Relaxed structures from a DFT study of the coincidence interface of Cu(111) with N-terminated wurtzite AlN(000-1)

They can include metastable forms and reference structures, such as a clean host or a free molecule. Learned potentials proposed many of the starting structures, and made any amorphous part.

A slab (Al36Cu49N36), relaxed in r2SCAN with the first 18 atoms held:
121
Lattice="8.849 2.1896 0 -6.3207 6.5687 0 0 0 28.5712" pbc="T T F"
N 1.264 1.207 21.983
N 4.214 1.937 21.983
N 7.163 2.667 21.983
N -0.843 3.397 21.983
N 2.107 4.127 21.983
N 5.057 4.856 21.983
N -2.95 5.586 21.983
N 0 6.316 21.983
N 2.95 7.046 21.983
Al 0.843 2.91 22.573
Al 3.792 3.64 22.573
Al 6.742 4.37 22.573
Al -1.264 5.1 22.573
Al 1.685 5.83 22.573
Al 4.635 6.559 22.573
Al -3.371 7.289 22.573
Al -0.421 8.019 22.573
Al 2.528 8.749 22.573
Cu 0.003 0.967 6.492
Cu 2.523 0.965 6.491
Cu 3.794 3.148 6.491
Cu -1.263 3.158 6.511
Cu 1.268 3.157 6.491
Cu 6.324 3.154 6.495
Cu -5.058 5.34 6.495
Cu -2.532 5.341 6.511
Cu -0.002 5.346 6.495
Cu 2.529 5.339 6.492
Cu 5.06 5.34 6.511
Cu -1.268 7.534 6.492
Cu 1.264 7.533 6.478
Cu 0.021 2.435 8.532
Cu 2.528 2.424 8.533
Cu 5.066 2.429 8.542
Cu 7.602 2.422 8.522
Cu 1.255 4.619 8.542
Cu 3.791 4.59 8.532
Cu -5.057 6.792 8.542
Cu -2.548 6.815 8.532
Cu -0.008 6.818 8.522
Cu 2.519 6.788 8.522
Cu -3.803 4.599 8.55
Cu -1.271 4.629 8.55
Cu 6.338 4.611 8.55
Cu -1.188 1.679 10.578
Cu 1.295 1.653 10.611
Cu 3.812 1.741 10.611
Cu 6.362 1.743 10.599
Cu -2.528 3.883 10.63
Cu -0.044 3.909 10.624
Cu 2.478 3.877 10.611
Cu 5.101 3.909 10.624
Cu -3.793 6.022 10.624
Cu 3.742 6.014 10.578
Cu -1.29 6.146 10.578
Cu 1.201 6.084 10.599
Cu 2.55 8.202 10.599
Cu 0.06 0.794 12.604
Cu 2.682 0.856 12.609
Cu -2.27 2.368 12.59
Cu 1.094 3.074 12.609
Cu 3.809 3.341 12.609
Cu -3.97 4.417 12.59
Cu -1.346 4.865 12.59
Cu 2.351 5.376 12.604
Cu -1.147 7.669 12.604
Cu 1.264 7.533 12.655
N 8.817 2.202 14.439
N 1.72 5.846 14.439
N -0.424 7.981 14.439
N 0.849 2.921 14.537
N 3.799 3.629 14.537
N -4.204 4.381 14.509
N 6.727 4.373 14.509
N -1.259 5.086 14.509
N -3.384 7.289 14.537
Al 1.252 1.211 15.049
Al 4.216 1.925 15.049
Al 7.129 2.667 15.001
Al -0.846 3.386 15.032
Al 2.116 4.135 15.049
Al 5.049 4.865 15.032
Al -2.939 5.589 15.032
Al 0.017 6.286 15.001
Al 2.967 7.076 15.001
N 1.256 1.205 16.985
N 4.219 1.931 16.985
N 7.152 2.66 16.955
N -0.844 3.391 16.981
N 2.109 4.135 16.985
N 5.052 4.861 16.981
N -2.944 5.588 16.981
N 0.011 6.31 16.955
N 2.949 7.059 16.955
Al 0.841 2.914 17.532
Al 3.796 3.639 17.532
Al 6.737 4.366 17.524
Al -1.258 5.098 17.524
Al 1.693 5.839 17.531
Al 4.634 6.566 17.524
Al -3.374 7.286 17.532
Al -0.417 8.008 17.531
Al 2.516 8.751 17.531
N 0.844 2.911 19.474
N 3.793 3.638 19.474
N 6.741 4.367 19.47
N -1.261 5.101 19.47
N 1.688 5.833 19.471
N 4.633 6.562 19.47
N -3.373 7.29 19.474
N -0.42 8.015 19.471
N 2.524 8.749 19.471
Al 1.263 1.208 20.028
Al 4.214 1.935 20.028
Al 7.161 2.666 20.032
Al -0.844 3.396 20.025
Al 2.108 4.128 20.028
Al 5.056 4.858 20.025
Al -2.949 5.586 20.025
Al 0.002 6.314 20.032
Al 2.95 7.049 20.032

A slab (Al36Cu50N36), relaxed in r2SCAN with the first 18 atoms held:
122
Lattice="8.849 2.1896 0 -6.3207 6.5687 0 0 0 28.5712" pbc="T T F"
N 1.263 1.207 21.983
N 4.213 1.936 21.983
N 7.162 2.666 21.983
N -0.844 3.396 21.983
N 2.106 4.126 21.983
N 5.055 4.856 21.983
N -2.951 5.586 21.983
N -0.001 6.316 21.983
N 2.949 7.045 21.983
Al 0.842 2.91 22.573
Al 3.791 3.639 22.573
Al 6.741 4.369 22.573
Al -1.265 5.099 22.573
Al 1.684 5.829 22.573
Al 4.634 6.559 22.573
Al -3.372 7.289 22.573
Al -0.422 8.019 22.573
Al 2.527 8.748 22.573
Cu -1.265 2.181 6.458
Cu 1.264 2.175 6.465
Cu 3.796 2.18 6.469
Cu 6.323 2.183 6.465
Cu -2.531 4.37 6.454
Cu -0.001 4.368 6.454
Cu 2.525 4.365 6.469
Cu 5.053 4.373 6.469
Cu -3.793 6.558 6.458
Cu -1.264 6.559 6.454
Cu 1.262 6.559 6.458
Cu 3.787 6.56 6.465
Cu 2.527 8.748 6.459
Cu -0.006 1.444 8.504
Cu 2.536 1.442 8.501
Cu 5.076 1.45 8.505
Cu -1.275 3.642 8.497
Cu 1.253 3.621 8.505
Cu 3.791 3.639 8.507
Cu 6.322 3.652 8.501
Cu -5.06 5.836 8.504
Cu -2.523 5.837 8.497
Cu 0.002 5.819 8.497
Cu 2.515 5.825 8.501
Cu 5.045 5.847 8.505
Cu 1.27 8.017 8.504
Cu 1.26 0.753 10.583
Cu -2.588 2.938 10.569
Cu -0.066 2.885 10.579
Cu 2.539 2.892 10.56
Cu 5.064 2.929 10.56
Cu 7.557 2.89 10.583
Cu 1.268 5.034 10.569
Cu -1.265 5.099 10.553
Cu 3.77 5.097 10.56
Cu -3.783 5.168 10.579
Cu 0.053 7.245 10.579
Cu -2.476 7.326 10.569
Cu 2.558 7.275 10.583
Cu 3.791 3.639 12.531
Cu -1.54 2.117 12.596
Cu 6.182 2.068 12.576
Cu 1.235 2.355 12.576
Cu -2.507 4.428 12.6
Cu -0.063 4.359 12.6
Cu 1.455 6.352 12.596
Cu -1.226 6.51 12.6
Cu 3.957 6.495 12.576
Cu -3.711 6.828 12.596
Cu 2.527 8.748 12.6
N -1.265 5.099 14.43
N -2.08 2.178 14.5
N 0.85 2.92 14.457
N 3.791 3.639 14.461
N 1.671 5.854 14.5
N 4.639 6.546 14.457
N -3.387 7.265 14.5
N -0.436 8.021 14.457
N 2.527 8.748 14.564
Al 1.26 1.211 15.05
Al 4.192 1.935 14.983
Al 7.16 2.662 15.05
Al -0.831 3.392 15.045
Al 2.115 4.145 14.983
Al 5.067 4.839 14.983
Al -2.961 5.577 15.045
Al -0.004 6.329 15.045
Al 2.954 7.045 15.05
N 4.208 1.933 16.947
N 2.106 4.132 16.947
N 5.06 4.853 16.947
N 1.263 1.215 16.984
N 7.155 2.662 16.984
N -0.836 3.403 16.971
N -2.948 5.576 16.971
N -0.011 6.318 16.971
N 2.956 7.042 16.984
Al 0.851 2.919 17.535
Al 3.791 3.639 17.506
Al 6.74 4.371 17.524
Al -1.265 5.099 17.546
Al 1.683 5.827 17.524
Al 4.637 6.546 17.535
Al -3.37 7.288 17.524
Al -0.436 8.022 17.535
Al 2.527 8.748 17.53
N 0.843 2.913 19.471
N 3.791 3.639 19.457
N 6.742 4.371 19.466
N -1.265 5.099 19.475
N 1.682 5.829 19.466
N 4.636 6.556 19.471
N -3.371 7.287 19.466
N -0.426 8.018 19.471
N 2.527 8.748 19.471
Al 1.264 1.207 20.029
Al 4.21 1.938 20.031
Al 7.162 2.667 20.029
Al -0.843 3.395 20.035
Al 2.109 4.128 20.031
Al 5.056 4.852 20.031
Al -2.952 5.585 20.035
Al -0.001 6.317 20.035
Al 2.948 7.045 20.029

A slab (Al36Cu50N36), relaxed in r2SCAN with the first 18 atoms held:
122
Lattice="8.849 2.1896 0 -6.3207 6.5687 0 0 0 28.5712" pbc="T T F"
N -0.429 1.697 21.983
N 2.52 2.427 21.983
N 5.47 3.157 21.983
N -2.536 3.887 21.983
N 0.413 4.617 21.983
N 3.363 5.347 21.983
N -4.643 6.077 21.983
N -1.694 6.806 21.983
N 1.256 7.536 21.983
Al 0.835 2.914 22.573
Al 3.784 3.644 22.573
Al 6.734 4.374 22.573
Al -1.272 5.103 22.573
Al 1.677 5.833 22.573
Al 4.627 6.563 22.573
Al -3.379 7.293 22.573
Al -0.429 8.023 22.573
Al 2.52 8.753 22.573
Cu -0.855 1.931 6.412
Cu -2.121 4.138 6.412
Cu 0.423 4.132 6.412
Cu 1.676 1.938 6.455
Cu 4.206 1.941 6.476
Cu 6.733 1.93 6.467
Cu 2.951 4.135 6.467
Cu 5.468 4.133 6.455
Cu -5.91 6.312 6.461
Cu -3.388 6.326 6.467
Cu -0.847 6.32 6.455
Cu 1.685 6.322 6.461
Cu 4.2 6.326 6.461
Cu -0.851 3.4 8.401
Cu 0.39 1.192 8.479
Cu 2.934 1.208 8.517
Cu 1.686 3.397 8.48
Cu 4.207 3.408 8.517
Cu 6.727 3.394 8.48
Cu -4.65 5.592 8.53
Cu -2.117 5.599 8.48
Cu 0.441 5.58 8.479
Cu 2.947 5.595 8.53
Cu 5.465 5.619 8.479
Cu -0.845 7.775 8.517
Cu 1.679 7.772 8.53
Cu -2.096 2.716 10.456
Cu 0.364 2.665 10.456
Cu -0.821 4.821 10.456
Cu 1.604 0.512 10.586
Cu 2.929 2.649 10.585
Cu 5.458 2.692 10.585
Cu 7.917 2.675 10.609
Cu 1.714 4.787 10.609
Cu -3.335 4.928 10.609
Cu 4.269 4.908 10.586
Cu -2.09 7.049 10.585
Cu 0.423 6.971 10.586
Cu 2.942 7.05 10.635
Cu -0.851 3.4 12.526
Cu 6.572 1.675 12.609
Cu 4.206 1.941 12.624
Cu 1.4 2.305 12.559
Cu 3.252 4.123 12.609
Cu 5.924 4.189 12.559
Cu -1.027 5.898 12.559
Cu 1.706 6.138 12.608
Cu -6.079 6.386 12.608
Cu 4.349 6.436 12.608
Cu -3.528 6.593 12.609
N 0.827 2.884 14.407
N 6.712 4.396 14.407
N -1.242 5.111 14.407
N 5.897 1.479 14.498
N 3.76 3.636 14.498
N 1.683 5.84 14.538
N 4.619 6.565 14.538
N -3.36 7.275 14.498
N 2.523 8.745 14.538
Al -0.455 1.692 14.976
Al 2.502 2.41 15.037
Al 5.464 3.181 15.037
Al -2.529 3.912 14.976
Al 0.431 4.598 14.976
Al -1.67 6.8 15.037
Al 3.361 5.349 15.066
Al -4.644 6.074 15.066
Al 1.259 7.537 15.066
N -0.441 1.702 16.941
N -2.526 3.895 16.941
N 0.415 4.604 16.941
N 2.514 2.42 16.969
N 5.466 3.166 16.969
N 3.364 5.343 16.994
N -4.641 6.079 16.994
N -1.684 6.805 16.969
N 1.253 7.537 16.994
Al 5.891 1.462 17.538
Al 8.838 2.194 17.527
Al 0.825 2.908 17.523
Al 3.778 3.64 17.538
Al 6.734 4.385 17.523
Al -1.262 5.098 17.523
Al 1.671 5.826 17.527
Al 4.637 6.561 17.527
Al -3.372 7.29 17.538
N 5.889 1.458 19.472
N 8.84 2.188 19.469
N 0.833 2.912 19.463
N 3.783 3.64 19.472
N 6.733 4.377 19.463
N -1.269 5.103 19.463
N 1.674 5.83 19.469
N 4.631 6.562 19.469
N -3.375 7.293 19.472
Al -0.432 1.698 20.033
Al 2.518 2.426 20.034
Al 5.47 3.16 20.034
Al -2.534 3.889 20.033
Al 0.414 4.614 20.033
Al 3.363 5.347 20.027
Al -4.643 6.076 20.027
Al -1.691 6.805 20.034
Al 1.256 7.536 20.027

A slab (Al36Cu50N36), relaxed in r2SCAN with the first 18 atoms held:
122
Lattice="8.849 2.1896 0 -6.3207 6.5687 0 0 0 28.5712" pbc="T T F"
N -0.435 1.714 21.983
N 2.515 2.444 21.983
N 5.464 3.174 21.983
N -2.542 3.903 21.983
N 0.408 4.633 21.983
N 3.357 5.363 21.983
N -4.649 6.093 21.983
N -1.699 6.823 21.983
N 1.25 7.553 21.983
Al 2.936 0.741 22.573
Al 5.886 1.471 22.573
Al 8.835 2.2 22.573
Al 0.829 2.93 22.573
Al 3.779 3.66 22.573
Al 6.728 4.39 22.573
Al -1.278 5.12 22.573
Al 1.672 5.85 22.573
Al 4.622 6.58 22.573
Cu -0.147 0.867 6.435
Cu 6.166 3.056 6.437
Cu -0.161 5.232 6.449
Cu -1.421 7.435 6.442
Cu 1.109 7.425 6.42
Cu 2.378 0.866 6.452
Cu 1.11 3.05 6.453
Cu -1.422 3.05 6.47
Cu 3.633 3.054 6.463
Cu -2.686 5.243 6.465
Cu 2.371 5.236 6.462
Cu 4.897 5.24 6.476
Cu 3.636 7.429 6.456
Cu 7.454 2.319 8.442
Cu -0.139 2.328 8.493
Cu 2.371 2.325 8.521
Cu 4.9 2.343 8.481
Cu -3.957 4.509 8.505
Cu -1.429 4.52 8.517
Cu 1.096 4.497 8.505
Cu 3.631 4.5 8.522
Cu 6.17 4.506 8.511
Cu -5.201 6.706 8.486
Cu -2.688 6.719 8.498
Cu -0.162 6.695 8.453
Cu 2.361 6.683 8.485
Cu 6.216 1.619 10.437
Cu -1.372 1.543 10.519
Cu 1.033 5.978 10.538
Cu 2.382 8.107 10.521
Cu 1.127 1.569 10.604
Cu 3.68 1.656 10.589
Cu -2.692 3.773 10.573
Cu -0.208 3.764 10.606
Cu 2.32 3.793 10.606
Cu 4.953 3.787 10.627
Cu 3.594 5.939 10.565
Cu -3.939 5.977 10.56
Cu -1.441 6.051 10.572
Cu -1.055 7.779 12.547
Cu -0.146 0.664 12.556
Cu 2.569 0.886 12.605
Cu -1.627 2.713 12.593
Cu 0.973 2.992 12.622
Cu 3.587 3.219 12.597
Cu -2.658 5.231 12.599
Cu -0.311 5.249 12.585
Cu 4.806 5.318 12.628
Cu 2.129 5.394 12.584
Cu 3.665 7.414 12.574
N 5.856 1.455 14.418
N 8.831 2.204 14.438
N -1.279 5.132 14.435
N 4.616 6.579 14.438
N 2.917 0.735 14.546
N -2.103 2.229 14.471
N 3.79 3.657 14.509
N 1.682 5.825 14.473
N 0.84 2.933 14.578
Al 1.23 7.545 14.919
Al -0.433 1.714 15.043
Al 5.494 3.166 14.961
Al -2.534 3.913 15.038
Al -1.705 6.828 15.032
Al 2.524 2.444 15.071
Al 0.407 4.634 15.055
Al 3.356 5.355 15.05
Al -4.668 6.095 15.052
N 5.475 3.174 16.938
N 1.246 7.551 16.916
N -0.436 1.708 16.979
N 2.521 2.445 17.002
N -2.544 3.913 16.966
N 0.399 4.64 16.983
N 3.362 5.363 16.976
N -4.66 6.084 16.977
N -1.701 6.819 16.971
Al 2.933 0.736 17.533
Al 5.892 1.472 17.506
Al 8.819 2.19 17.525
Al 0.828 2.931 17.531
Al 3.796 3.657 17.528
Al 6.726 4.389 17.522
Al -1.281 5.125 17.547
Al 1.669 5.861 17.519
Al 4.62 6.578 17.546
N 2.934 0.737 19.471
N 5.887 1.471 19.457
N 8.831 2.197 19.466
N 0.828 2.931 19.471
N 3.785 3.661 19.469
N 6.727 4.392 19.464
N -1.28 5.12 19.476
N 1.672 5.853 19.463
N 4.622 6.579 19.475
Al -0.436 1.713 20.027
Al 2.516 2.444 20.026
Al 5.468 3.172 20.03
Al -2.542 3.902 20.037
Al 0.409 4.635 20.03
Al 3.356 5.362 20.031
Al -4.652 6.093 20.034
Al -1.699 6.826 20.031
Al 1.247 7.552 20.033

A slab (Al36Cu51N36), relaxed in r2SCAN with the first 18 atoms held:
123
Lattice="8.849 2.1896 0 -6.3207 6.5687 0 0 0 28.5712" pbc="T T F"
N -0.426 1.707 21.983
N 2.524 2.437 21.983
N 5.474 3.167 21.983
N -2.532 3.897 21.983
N 0.417 4.627 21.983
N 3.367 5.356 21.983
N -4.639 6.086 21.983
N -1.69 6.816 21.983
N 1.26 7.546 21.983
Al -0.004 0.004 22.573
Al 2.945 0.734 22.573
Al 5.895 1.464 22.573
Al -2.111 2.194 22.573
Al 0.839 2.924 22.573
Al 3.788 3.653 22.573
Al -4.218 4.383 22.573
Al -1.268 5.113 22.573
Al 1.681 5.843 22.573
Cu -0.006 2.44 6.419
Cu 2.524 2.437 6.399
Cu 5.053 2.437 6.419
Cu 7.58 2.44 6.426
Cu -3.795 4.625 6.426
Cu -1.271 4.626 6.426
Cu 1.259 4.627 6.419
Cu 3.791 4.627 6.419
Cu 6.317 4.629 6.426
Cu -5.061 6.815 6.419
Cu -2.534 6.813 6.419
Cu -0.006 6.814 6.426
Cu 2.527 6.815 6.426
Cu 1.257 1.718 8.444
Cu 3.781 1.699 8.444
Cu 2.535 3.894 8.444
Cu -1.275 1.717 8.467
Cu 6.311 1.703 8.463
Cu -2.532 3.897 8.491
Cu -0.009 3.903 8.46
Cu 5.061 3.897 8.46
Cu -3.8 6.079 8.46
Cu -1.273 6.075 8.467
Cu 1.267 6.084 8.463
Cu 3.8 6.087 8.467
Cu 2.523 8.283 8.463
Cu -0.01 1.032 10.515
Cu 2.474 0.994 10.499
Cu 3.799 3.115 10.499
Cu 1.299 3.202 10.499
Cu 6.324 3.158 10.537
Cu 2.574 5.335 10.515
Cu -5.072 5.355 10.537
Cu 0 5.367 10.537
Cu -1.312 7.514 10.515
Cu 1.26 7.546 10.512
Cu -1.25 3.2 10.573
Cu 5.072 5.324 10.573
Cu -2.57 5.356 10.573
Cu 5.096 2.364 12.543
Cu 0.194 2.571 12.545
Cu 3.805 4.388 12.545
Cu 1.301 4.701 12.543
Cu -5.146 6.815 12.543
Cu -2.748 6.921 12.545
Cu 7.66 2.448 12.558
Cu -3.887 4.532 12.596
Cu 6.443 4.596 12.596
Cu -1.305 4.752 12.596
Cu 2.494 6.742 12.558
Cu -0.054 6.879 12.558
N -0.001 0.011 14.43
N 5.888 1.463 14.43
N 0.819 2.926 14.431
N 3.8 3.669 14.431
N 1.686 5.837 14.43
N -3.367 7.285 14.431
N -4.213 4.39 14.549
N 6.73 4.384 14.549
N -1.265 5.106 14.549
Al 2.524 2.437 14.91
Al -0.427 1.712 15.037
Al 5.466 3.17 15.044
Al 0.418 4.618 15.044
Al 3.371 5.355 15.037
Al -4.633 6.091 15.044
Al -1.693 6.813 15.037
Al 1.26 7.546 15.011
Al -2.532 3.897 15.073
N 2.524 2.437 16.909
N 1.26 7.546 16.946
N -0.423 1.704 16.97
N 5.468 3.159 16.972
N -2.532 3.897 17.005
N 0.427 4.626 16.972
N 3.363 5.356 16.97
N -4.644 6.095 16.972
N -1.688 6.82 16.97
Al 2.944 0.748 17.52
Al 5.896 1.461 17.538
Al 8.842 2.194 17.538
Al 0.851 2.918 17.52
Al 3.777 3.645 17.52
Al -4.221 4.387 17.534
Al 6.737 4.379 17.534
Al -1.264 5.114 17.534
Al 1.683 5.845 17.538
N 2.945 0.738 19.46
N 5.898 1.463 19.468
N 8.842 2.192 19.468
N 0.842 2.922 19.46
N 3.785 3.651 19.46
N 6.738 4.38 19.47
N -1.265 5.115 19.47
N 1.681 5.846 19.468
N 4.628 6.575 19.47
Al -0.425 1.708 20.033
Al 2.524 2.437 20.037
Al 5.472 3.166 20.032
Al -2.532 3.897 20.028
Al 0.419 4.625 20.032
Al 3.367 5.355 20.033
Al -4.639 6.089 20.032
Al -1.691 6.817 20.033
Al 1.26 7.546 20.041

A slab (Al36Cu51N36), relaxed in r2SCAN with the first 18 atoms held:
123
Lattice="8.849 2.1896 0 -6.3207 6.5687 0 0 0 28.5712" pbc="T T F"
N -0.422 1.69 21.983
N 2.527 2.419 21.983
N 5.477 3.149 21.983
N -2.529 3.879 21.983
N 0.421 4.609 21.983
N 3.37 5.339 21.983
N -4.636 6.069 21.983
N -1.686 6.799 21.983
N 1.263 7.528 21.983
Al 0.842 2.906 22.573
Al 3.792 3.636 22.573
Al 6.741 4.366 22.573
Al -1.265 5.096 22.573
Al 1.685 5.825 22.573
Al 4.634 6.555 22.573
Al -3.372 7.285 22.573
Al -0.422 8.015 22.573
Al 2.527 8.745 22.573
Cu 0.003 0.961 6.414
Cu 2.528 0.959 6.406
Cu 1.262 3.15 6.406
Cu 3.792 3.15 6.406
Cu -1.263 3.152 6.426
Cu 6.323 3.153 6.412
Cu -5.056 5.335 6.412
Cu -2.532 5.339 6.426
Cu -0.005 5.34 6.412
Cu 2.526 5.335 6.414
Cu 5.057 5.336 6.426
Cu -1.268 7.531 6.414
Cu 1.263 7.528 6.412
Cu 2.527 2.419 8.447
Cu 5.06 2.424 8.444
Cu 1.258 4.611 8.444
Cu -5.056 6.793 8.444
Cu 0.007 2.43 8.459
Cu 7.593 2.426 8.45
Cu -3.798 4.595 8.471
Cu -1.274 4.62 8.471
Cu 3.797 4.597 8.459
Cu 6.334 4.611 8.471
Cu -2.542 6.8 8.459
Cu -0.011 6.803 8.45
Cu 2.529 6.788 8.45
Cu -1.204 1.708 10.549
Cu 1.292 1.671 10.511
Cu 3.793 1.724 10.511
Cu 6.345 1.716 10.503
Cu -0.018 3.914 10.533
Cu 2.497 3.863 10.511
Cu 5.094 3.877 10.533
Cu -3.815 6.037 10.533
Cu 3.777 6.006 10.549
Cu -1.312 6.113 10.549
Cu 1.228 6.077 10.503
Cu 2.538 8.224 10.503
Cu -2.529 3.879 10.57
Cu 5.118 2.338 12.546
Cu 0.231 2.554 12.546
Cu 3.792 4.341 12.546
Cu 1.303 4.704 12.546
Cu -5.159 6.785 12.546
Cu -2.762 6.932 12.546
Cu 7.657 2.427 12.557
Cu -3.882 4.513 12.593
Cu 6.447 4.58 12.593
Cu -1.304 4.734 12.593
Cu 2.497 6.732 12.557
Cu -0.044 6.858 12.557
N 0.823 2.908 14.436
N 3.803 3.651 14.436
N 1.688 5.819 14.432
N -3.364 7.268 14.436
N -0.429 8.015 14.432
N 2.531 8.751 14.432
N 6.733 4.367 14.546
N -1.262 5.088 14.546
N 4.639 6.562 14.546
Al 2.527 2.419 14.915
Al -0.424 1.694 15.035
Al 5.47 3.154 15.046
Al 0.421 4.6 15.046
Al 3.375 5.338 15.035
Al -4.629 6.073 15.046
Al -1.69 6.794 15.035
Al 1.263 7.528 15.013
Al -2.529 3.879 15.072
N 2.527 2.419 16.912
N 1.263 7.528 16.948
N -0.42 1.686 16.969
N 5.472 3.142 16.973
N -2.529 3.879 17.004
N 0.43 4.608 16.973
N 3.366 5.339 16.969
N -4.64 6.077 16.973
N -1.685 6.802 16.969
Al 2.948 0.73 17.521
Al 0.854 2.9 17.521
Al 3.78 3.628 17.521
Al 6.74 4.361 17.535
Al -1.261 5.097 17.535
Al 1.686 5.827 17.538
Al 4.631 6.558 17.535
Al -0.421 8.013 17.538
Al 2.525 8.745 17.538
N 0.845 2.904 19.462
N 3.788 3.634 19.462
N 6.741 4.362 19.471
N -1.262 5.097 19.471
N 1.684 5.828 19.469
N 4.631 6.557 19.471
N -3.372 7.289 19.462
N -0.42 8.014 19.469
N 2.525 8.743 19.469
Al -0.421 1.69 20.034
Al 2.527 2.419 20.038
Al 5.475 3.149 20.034
Al -2.529 3.879 20.03
Al 0.422 4.607 20.034
Al 3.37 5.338 20.034
Al -4.635 6.071 20.034
Al -1.687 6.799 20.034
Al 1.263 7.528 20.042

A slab (Al36Cu51N36), relaxed in r2SCAN with the first 18 atoms held:
123
Lattice="8.849 2.1896 0 -6.3207 6.5687 0 0 0 28.5712" pbc="T T F"
N -0.434 1.7 21.983
N 2.515 2.43 21.983
N 5.465 3.16 21.983
N -2.541 3.89 21.983
N 0.408 4.62 21.983
N 3.358 5.349 21.983
N -4.648 6.079 21.983
N -1.699 6.809 21.983
N 1.251 7.539 21.983
Al 2.937 0.727 22.573
Al 5.886 1.457 22.573
Al 8.836 2.187 22.573
Al 0.83 2.917 22.573
Al 3.779 3.646 22.573
Al 6.729 4.376 22.573
Al -1.277 5.106 22.573
Al 1.672 5.836 22.573
Al 4.622 6.566 22.573
Cu -0.009 0.483 6.402
Cu -1.28 2.671 6.419
Cu 1.248 2.67 6.402
Cu 3.779 2.677 6.419
Cu 6.312 2.678 6.415
Cu -2.547 4.864 6.415
Cu -0.016 4.858 6.386
Cu 2.517 4.857 6.415
Cu 5.044 4.863 6.441
Cu -3.807 7.056 6.402
Cu -1.28 7.057 6.386
Cu 1.257 7.052 6.386
Cu 3.783 7.051 6.419
Cu 5.054 1.946 8.437
Cu 7.595 1.943 8.436
Cu -1.285 4.141 8.437
Cu 1.239 4.113 8.436
Cu -2.553 6.343 8.436
Cu -0.013 6.323 8.41
Cu 2.512 6.312 8.437
Cu -0.011 1.937 8.454
Cu 2.508 1.945 8.454
Cu -3.815 4.139 8.48
Cu 3.779 4.122 8.48
Cu 6.318 4.138 8.48
Cu -5.065 6.327 8.454
Cu 3.792 1.283 10.514
Cu -2.578 3.441 10.537
Cu -0.08 3.379 10.514
Cu 5.095 3.416 10.537
Cu 1.223 5.544 10.457
Cu 3.765 5.542 10.537
Cu -1.306 5.641 10.457
Cu 2.569 7.736 10.514
Cu 0.043 7.783 10.457
Cu 1.251 1.214 10.552
Cu 2.481 3.386 10.551
Cu 7.604 3.382 10.551
Cu -3.803 5.631 10.551
Cu -0.157 4.868 12.465
Cu 1.319 6.925 12.465
Cu -1.201 7.175 12.465
Cu 0.073 0.311 12.581
Cu -1.539 2.601 12.572
Cu 6.404 2.557 12.567
Cu 1.058 2.685 12.581
Cu 3.847 2.936 12.572
Cu 2.367 4.838 12.567
Cu -2.489 5.004 12.567
Cu 3.973 6.862 12.572
Cu -3.699 7.213 12.581
N 5.88 1.458 14.412
N -1.275 5.101 14.412
N 1.676 5.841 14.412
N 8.834 2.195 14.54
N 0.838 2.914 14.54
N 3.764 3.635 14.456
N -4.229 4.395 14.456
N 6.747 4.369 14.456
N -3.391 7.29 14.54
Al 5.457 3.173 15
Al -2.549 3.876 15
Al 0.413 4.621 15.026
Al 3.374 5.35 15
Al -1.7 6.804 15.026
Al 1.248 7.542 15.026
Al -0.432 1.705 15.057
Al 2.518 2.425 15.057
Al -4.654 6.079 15.057
N 5.467 3.16 16.947
N -2.542 3.891 16.947
N 3.357 5.348 16.947
N -0.438 1.704 16.992
N 2.52 2.431 16.992
N 0.407 4.628 16.959
N -4.65 6.075 16.992
N -1.691 6.806 16.959
N 1.245 7.534 16.959
Al 5.885 1.459 17.531
Al 8.831 2.186 17.533
Al 0.831 2.921 17.533
Al 3.784 3.649 17.529
Al 6.725 4.379 17.529
Al -1.279 5.104 17.531
Al 1.675 5.836 17.531
Al 4.622 6.561 17.529
Al -3.381 7.292 17.533
N 5.886 1.458 19.465
N 8.833 2.185 19.47
N 0.83 2.92 19.47
N 3.783 3.649 19.466
N 6.725 4.378 19.466
N -1.278 5.105 19.465
N 1.674 5.836 19.465
N 4.623 6.562 19.466
N -3.381 7.294 19.47
Al -0.435 1.701 20.03
Al 2.517 2.43 20.03
Al 5.465 3.161 20.037
Al -2.542 3.889 20.037
Al 0.408 4.62 20.036
Al 3.359 5.349 20.037
Al -4.649 6.078 20.03
Al -1.698 6.809 20.036
Al 1.25 7.539 20.036
